Relaxed crystal structures

In3AlSb4 (P-43m), relaxed in HSEsol:
{"group": "P-43m", "cell": {"a": 6.382}, "sites": [["In", "3c", 0, 0.5, 0.5], ["Al", "1a", 0, 0, 0], ["Sb", "4e", 0.2421, 0.2421, 0.2421]]}

In2AlN3 (Cmc21), relaxed in HSEsol:
{"group": "Cmc2_1", "cell": {"a": 10.117, "b": 5.822, "c": 5.396}, "sites": [["In", "8b", 0.162, 0.1736, 0], ["Al", "4a", 0, 0.3405, 0.4981], ["N", "4a", 0, 0.3663, 0.1476], ["N", "8b", 0.152, 0.1807, 0.602]]}

In2AlN3 (P63mc), relaxed in HSEsol:
{"group": "P6_3mc", "cell": {"a": 3.363, "c": 16.491}, "sites": [["Al", "2b", "1/3", "2/3", 0], ["In", "2b", "1/3", "2/3", 0.3371], ["In", "2b", "1/3", "2/3", 0.6598], ["N", "2b", "1/3", "2/3", 0.1125], ["N", "2b", "1/3", "2/3", 0.4681], ["N", "2b", "1/3", "2/3", 0.7889]]}

InAl2N3 (Cmc21), relaxed in HSEsol:
{"group": "Cmc2_1", "cell": {"a": 9.691, "b": 5.574, "c": 5.164}, "sites": [["In", "4a", 0, 0.1779, 0], ["Al", "8b", 0.1714, 0.3364, 0.4954], ["N", "4a", 0, 0.1991, 0.5822], ["N", "8b", 0.184, 0.3507, 0.1301]]}

InAlTe3 (Cc), relaxed in HSEsol:
{"group": "Cc", "cell": {"a": 7.357, "b": 12.935, "c": 7.296, "beta": 106.69}, "sites": [["In", "4a", 0, 0.2484, 0], ["Al", "4a", 0.0295, 0.4164, 0.508], ["Te", "4a", 0.3628, 0.0715, 0.6334], ["Te", "4a", 0.3875, 0.425, 0.6477], ["Te", "4a", 0.3992, 0.2607, 0.1002]]}

InAlO3 (P63/mmc), relaxed in HSEsol:
{"group": "P6_3/mmc", "cell": {"a": 3.228, "c": 11.76}, "sites": [["In", "2a", 0, 0, 0], ["Al", "2c", "1/3", "2/3", 0.25], ["O", "2b", 0, 0, 0.25], ["O", "4f", "1/3", "2/3", 0.0912]]}

In3AlP4 (I-42m), relaxed in HSEsol:
{"group": "I-42m", "cell": {"a": 5.747, "c": 11.477}, "sites": [["Al", "2a", 0, 0, 0], ["In", "2b", 0, 0, 0.5], ["In", "4d", 0, 0.5, 0.25], ["P", "8i", 0.2374, 0.2374, 0.1197]]}
